Relaxed structures from a DFT study of C on Ge's site next to interstitial F in Ge (Fd-3m); at the measured lattice

They can include metastable forms, forms that only their symmetry keeps from distorting, and reference structures, such as a clean host or a free molecule. Many lattices were held, and may come from another functional. Learned potentials proposed many of the starting structures, and made any amorphous part.

A supercell with the defect (1 C, 1 F and 215 Ge atoms, charge +1), relaxed in r2SCAN:
217
Lattice="-16.9712 0.0001 0 -0.0001 16.9732 0 0 0 -16.9735" pbc="T T T"
F -0.233 11.076 -16.522
Ge -16.261 0.721 -16.258
Ge -10.588 0.727 -16.259
Ge -4.946 0.706 -16.265
Ge -2.127 3.539 -16.267
Ge -13.465 3.568 -16.264
Ge -7.762 3.553 -16.264
Ge -16.352 6.419 -16.278
Ge -10.609 6.37 -16.265
C -2.243 9.072 -16.321
Ge -13.429 9.211 -16.272
Ge -7.776 9.188 -16.267
Ge -4.896 11.935 -16.278
Ge -10.594 12.026 -16.258
Ge -7.747 14.822 -16.263
Ge -2.105 14.859 -16.273
Ge -4.946 6.369 -16.241
Ge -13.392 14.895 -16.24
Ge -15.905 12.381 -15.903
Ge -0.937 7.958 -15.088
Ge -3.358 10.378 -15.088
Ge -12.027 2.147 -14.854
Ge -6.358 2.124 -14.854
Ge -0.712 2.131 -14.851
Ge -14.902 4.998 -14.856
Ge -9.19 4.957 -14.855
Ge -12.025 7.785 -14.854
Ge -9.184 10.604 -14.851
Ge -6.317 13.385 -14.856
Ge -9.168 16.261 -14.854
Ge -3.531 16.262 -14.854
Ge -3.545 4.94 -14.844
Ge -6.375 7.77 -14.844
Ge -11.993 13.449 -14.839
Ge -14.838 16.294 -14.839
Ge -14.727 10.616 -14.738
Ge -0.701 13.559 -14.74
Ge -2.14 6.432 -13.51
Ge -16.361 9.22 -13.542
Ge -4.883 9.175 -13.51
Ge -2.096 11.925 -13.541
Ge -13.425 0.728 -13.427
Ge -7.767 0.707 -13.436
Ge -2.122 0.71 -13.436
Ge -16.274 3.548 -13.439
Ge -10.607 3.547 -13.436
Ge -4.956 3.528 -13.428
Ge -13.452 6.373 -13.447
Ge -7.787 6.359 -13.427
Ge -10.603 9.194 -13.435
Ge -7.766 12.013 -13.439
Ge -4.942 14.836 -13.447
Ge -10.586 14.862 -13.427
Ge -13.349 12.054 -13.346
Ge -16.232 14.936 -13.348
Ge -0.712 5.004 -12.075
Ge -14.909 7.798 -12.097
Ge -6.311 10.603 -12.076
Ge -3.518 13.378 -12.097
Ge -14.85 2.141 -12.019
Ge -9.19 2.125 -12.027
Ge -3.535 2.123 -12.023
Ge -6.367 4.948 -12.022
Ge -12.028 4.965 -12.029
Ge -9.192 7.78 -12.022
Ge -3.542 7.773 -12.03
Ge -11.971 10.603 -11.973
Ge -0.698 10.617 -12.031
Ge -9.173 13.436 -12.019
Ge -14.83 13.456 -11.986
Ge -12.01 16.277 -12.017
Ge -6.35 16.259 -12.029
Ge -0.713 16.314 -11.974
Ge -16.258 0.738 -10.579
Ge -10.599 0.715 -10.602
Ge -4.944 0.7 -10.608
Ge -13.434 3.55 -10.605
Ge -7.781 3.534 -10.605
Ge -2.122 3.565 -10.637
Ge -16.271 6.38 -10.629
Ge -10.614 6.371 -10.608
Ge -4.955 6.36 -10.61
Ge -13.472 9.192 -10.642
Ge -7.75 9.194 -10.637
Ge -2.123 9.192 -10.626
Ge -16.261 12.025 -10.604
Ge -10.575 12.029 -10.577
Ge -4.936 12.016 -10.628
Ge -2.123 14.815 -10.642
Ge -13.419 14.868 -10.582
Ge -7.765 14.853 -10.605
Ge -12.02 2.13 -9.194
Ge -6.362 2.117 -9.197
Ge -0.713 2.148 -9.195
Ge -3.538 4.95 -9.203
Ge -14.856 4.967 -9.204
Ge -9.198 4.953 -9.197
Ge -12.042 7.785 -9.211
Ge -6.365 7.777 -9.202
Ge -0.712 7.783 -9.207
Ge -14.852 10.606 -9.197
Ge -9.165 10.603 -9.194
Ge -3.532 10.603 -9.206
Ge -12.009 13.441 -9.177
Ge -6.348 13.431 -9.204
Ge -0.709 13.435 -9.198
Ge -3.53 16.245 -9.211
Ge -14.846 16.278 -9.177
Ge -9.185 16.268 -9.194
Ge -13.431 0.717 -7.769
Ge -7.776 0.706 -7.776
Ge -2.124 0.697 -7.783
Ge -16.266 3.546 -7.784
Ge -10.608 3.538 -7.776
Ge -4.95 3.531 -7.781
Ge -13.442 6.372 -7.779
Ge -7.783 6.365 -7.781
Ge -2.125 6.363 -7.791
Ge -16.271 9.19 -7.785
Ge -10.617 9.191 -7.782
Ge -4.952 9.19 -7.791
Ge -13.439 12.017 -7.777
Ge -7.767 12.021 -7.783
Ge -2.126 12.015 -7.785
Ge -16.27 14.848 -7.777
Ge -4.942 14.845 -7.779
Ge -10.597 14.857 -7.768
Ge -14.851 2.134 -6.366
Ge -9.193 2.121 -6.366
Ge -3.536 2.124 -6.359
Ge -6.367 4.947 -6.369
Ge -0.717 4.945 -6.377
Ge -12.025 4.955 -6.368
Ge -14.859 7.783 -6.363
Ge -9.19 7.779 -6.359
Ge -3.544 7.771 -6.378
Ge -12.038 10.604 -6.352
Ge -6.369 10.598 -6.376
Ge -0.717 10.598 -6.372
Ge -14.854 13.434 -6.363
Ge -9.181 13.436 -6.365
Ge -3.532 13.428 -6.363
Ge -0.711 16.249 -6.352
Ge -12.016 16.272 -6.36
Ge -6.36 16.262 -6.368
Ge -16.269 0.709 -4.957
Ge -16.265 6.338 -4.972
Ge -4.955 6.36 -4.951
Ge -2.134 9.18 -4.963
Ge -16.277 12.01 -4.952
Ge -10.606 12.018 -4.957
Ge -4.976 12.022 -4.97
Ge -13.438 14.85 -4.953
Ge -10.605 0.709 -4.943
Ge -4.948 0.699 -4.949
Ge -13.435 3.541 -4.946
Ge -7.782 3.532 -4.95
Ge -2.128 3.552 -4.936
Ge -10.615 6.367 -4.949
Ge -13.472 9.193 -4.915
Ge -7.763 9.187 -4.935
Ge -2.122 14.816 -4.915
Ge -7.774 14.852 -4.945
Ge -0.735 7.723 -3.577
Ge -3.591 10.58 -3.576
Ge -12.021 2.124 -3.534
Ge -6.365 2.116 -3.538
Ge -0.709 2.124 -3.544
Ge -9.198 4.949 -3.538
Ge -14.85 4.953 -3.533
Ge -3.547 4.974 -3.508
Ge -12.027 7.784 -3.531
Ge -6.34 7.768 -3.508
Ge -14.917 10.607 -3.487
Ge -9.191 10.606 -3.544
Ge -12.021 13.434 -3.544
Ge -6.362 13.437 -3.532
Ge -0.708 13.37 -3.487
Ge -14.853 16.267 -3.544
Ge -9.191 16.266 -3.534
Ge -3.532 16.26 -3.531
Ge -13.44 0.708 -2.118
Ge -7.778 0.703 -2.114
Ge -2.124 0.713 -2.124
Ge -16.266 3.529 -2.129
Ge -10.611 3.537 -2.115
Ge -4.955 3.53 -2.12
Ge -13.439 6.371 -2.115
Ge -7.785 6.36 -2.12
Ge -2.14 6.398 -2.068
Ge -16.338 9.1 -2.105
Ge -10.602 9.191 -2.124
Ge -4.917 9.175 -2.068
Ge -2.214 11.95 -2.104
Ge -13.429 12.004 -2.123
Ge -7.786 12.021 -2.129
Ge -10.607 14.847 -2.118
Ge -4.945 14.849 -2.115
Ge -16.283 14.859 -2.123
Ge -1.237 10.079 -0.789
Ge -14.849 2.13 -0.708
Ge -9.176 2.139 -0.705
Ge -3.536 2.123 -0.707
Ge -0.711 4.942 -0.723
Ge -12.025 4.958 -0.703
Ge -6.346 4.968 -0.715
Ge -14.859 7.77 -0.686
Ge -9.191 7.779 -0.707
Ge -12.002 10.613 -0.705
Ge -6.373 10.604 -0.723
Ge -9.185 13.438 -0.708
Ge -3.545 13.428 -0.686
Ge -14.78 13.507 -0.749
Ge -11.993 16.294 -0.708
Ge -6.358 16.263 -0.703
Ge -0.703 16.286 -0.705
Ge -3.453 7.862 -0.531
